Relaxed structures from a DFT study of a single Cu adatom on Co(0001) with Al in a quarter of its top layer

They can include metastable forms and reference structures, such as a clean host or a free molecule. Learned potentials proposed many of the starting structures, and made any amorphous part.

A clean slab (Al4Co60, net moment 106.9 μB), relaxed in r2SCAN+rVV10 with the first 32 atoms held:
64
Lattice="9.8556 0 0 4.9278 8.5352 0 0 0 21.5" pbc="T T F"
Co 0 0 2
Co 2.464 0 2
Co 4.928 0 2
Co 7.392 0 2
Co 1.232 2.134 2
Co 3.696 2.134 2
Co 6.16 2.134 2
Co 8.624 2.134 2
Co 2.464 4.268 2
Co 4.928 4.268 2
Co 7.392 4.268 2
Co 9.856 4.268 2
Co 3.696 6.401 2
Co 6.16 6.401 2
Co 8.624 6.401 2
Co 11.088 6.401 2
Co 2.464 1.423 4.003
Co 4.928 1.423 4.003
Co 7.392 1.423 4.003
Co 9.856 1.423 4.003
Co 3.696 3.556 4.003
Co 6.16 3.556 4.003
Co 8.624 3.556 4.003
Co 11.088 3.556 4.003
Co 4.928 5.69 4.003
Co 7.392 5.69 4.003
Co 9.856 5.69 4.003
Co 12.319 5.69 4.003
Co 6.16 7.824 4.003
Co 8.624 7.824 4.003
Co 11.088 7.824 4.003
Co 13.551 7.824 4.003
Co 0 0 6.004
Co 2.464 0.014 6.031
Co 4.928 0 6.004
Co 7.392 0.014 6.031
Co 1.244 2.127 6.031
Co 3.683 2.127 6.031
Co 6.172 2.127 6.031
Co 8.611 2.127 6.031
Co 2.464 4.268 6.004
Co 4.928 4.282 6.031
Co 7.392 4.268 6.004
Co 9.856 4.282 6.031
Co 3.708 6.394 6.031
Co 6.147 6.394 6.031
Co 8.636 6.394 6.031
Co 11.075 6.394 6.031
Co 4.928 1.434 7.958
Co 9.856 1.434 7.958
Co 3.706 3.551 7.958
Co 6.15 3.551 7.958
Co 8.633 3.551 7.958
Co 11.078 3.551 7.958
Co 7.392 5.701 7.958
Co 12.32 5.701 7.958
Co 6.169 7.818 7.958
Co 8.614 7.818 7.958
Co 11.097 7.818 7.958
Co 13.542 7.818 7.958
Al 2.464 1.423 8.383
Al 7.392 1.423 8.383
Al 4.928 5.69 8.383
Al 9.856 5.69 8.383

A clean slab (Al4Co60, net moment 101.7 μB), relaxed in RPBE with the first 32 atoms held:
64
Lattice="10.0624 0 0 5.0312 8.7143 0 0 0 21.9511" pbc="T T F"
Co 0 0 2.042
Co 2.516 0 2.042
Co 5.031 0 2.042
Co 7.547 0 2.042
Co 1.258 2.179 2.042
Co 3.773 2.179 2.042
Co 6.289 2.179 2.042
Co 8.805 2.179 2.042
Co 2.516 4.357 2.042
Co 5.031 4.357 2.042
Co 7.547 4.357 2.042
Co 10.062 4.357 2.042
Co 3.773 6.536 2.042
Co 6.289 6.536 2.042
Co 8.805 6.536 2.042
Co 11.32 6.536 2.042
Co 2.516 1.452 4.087
Co 5.031 1.452 4.087
Co 7.547 1.452 4.087
Co 10.062 1.452 4.087
Co 3.773 3.631 4.087
Co 6.289 3.631 4.087
Co 8.805 3.631 4.087
Co 11.32 3.631 4.087
Co 5.031 5.809 4.087
Co 7.547 5.809 4.087
Co 10.062 5.809 4.087
Co 12.578 5.809 4.087
Co 6.289 7.988 4.087
Co 8.805 7.988 4.087
Co 11.32 7.988 4.087
Co 13.836 7.988 4.087
Co 0 0 6.137
Co 2.516 0.011 6.143
Co 5.031 0 6.137
Co 7.547 0.011 6.143
Co 1.267 2.173 6.143
Co 3.764 2.173 6.143
Co 6.299 2.173 6.143
Co 8.795 2.173 6.143
Co 2.516 4.357 6.137
Co 5.031 4.368 6.143
Co 7.547 4.357 6.137
Co 10.062 4.368 6.143
Co 3.783 6.53 6.143
Co 6.279 6.53 6.143
Co 8.814 6.53 6.143
Co 11.311 6.53 6.143
Co 5.031 1.459 8.114
Co 10.062 1.459 8.114
Co 3.78 3.627 8.114
Co 6.283 3.627 8.114
Co 8.811 3.627 8.114
Co 11.314 3.627 8.114
Co 7.547 5.816 8.114
Co 12.578 5.816 8.114
Co 6.295 7.984 8.114
Co 8.799 7.984 8.114
Co 11.326 7.984 8.114
Co 13.83 7.984 8.114
Al 2.516 1.452 8.429
Al 7.547 1.452 8.429
Al 5.031 5.809 8.429
Al 10.062 5.809 8.429
